Relaxed surfaces of Ti3O6N20B20 (P1)

Miller indices refer to the conventional cell with roughly a = 5.0 Å, b = 5.0 Å, c = 22.2 Å, alpha = 91.1°, beta = 87.8°, gamma = 120.0°. A slab's termination, or an adsorbate's site, needn't be the most stable one. Unless it was free, the lattice is the bulk crystal's, which may come from another functional.

A (001) slab (20 B, 20 N, 6 O and 3 Ti atoms), relaxed in r2SCAN with the first 17 atoms held:
49
Lattice="5.0174 0 0 2.5087 4.3452 0 0 0 33.4561" pbc="T T F"
N 1.257 0.722 14.232
N 3.767 0.722 14.249
B 1.258 2.171 14.234
B 3.767 2.172 14.236
N 2.513 2.895 14.232
N 5.021 2.896 14.232
B 2.513 4.343 14.236
B 5.02 4.343 14.236
O 2.051 0.745 17.46
O 4.632 2.196 17.46
O 2.089 3.581 17.46
Ti 3.76 0.726 18.198
Ti 3.76 3.623 18.446
Ti 6.269 2.174 18.702
O 5.398 0.704 19.437
O 2.961 2.155 19.437
O 5.431 3.664 19.437
B 2.511 0.009 7.352
B 5.019 0.009 7.352
N 1.256 0.733 7.351
N 3.765 0.733 7.351
B 3.765 2.181 7.352
B 6.274 2.181 7.352
N 2.511 2.905 7.351
N 5.019 2.905 7.351
N 0.003 0.004 10.793
N 2.512 0.004 10.793
B 1.258 0.728 10.793
B 3.767 0.728 10.792
N 1.258 2.177 10.792
N 3.767 2.177 10.793
B 2.512 2.901 10.793
B 5.021 2.901 10.793
N 6.199 2.111 22.648
B 2.437 1.387 22.662
B 4.944 1.386 22.661
N 3.691 2.111 22.668
B 3.69 3.559 22.667
B 6.198 3.56 22.661
N 4.944 4.284 22.668
N 7.453 4.283 22.666
N 2.432 1.38 26.106
N 4.94 1.38 26.106
B 3.686 2.104 26.105
B 6.195 2.104 26.105
N 3.686 3.553 26.107
N 6.195 3.553 26.106
B 4.94 4.277 26.105
B 7.449 4.277 26.105
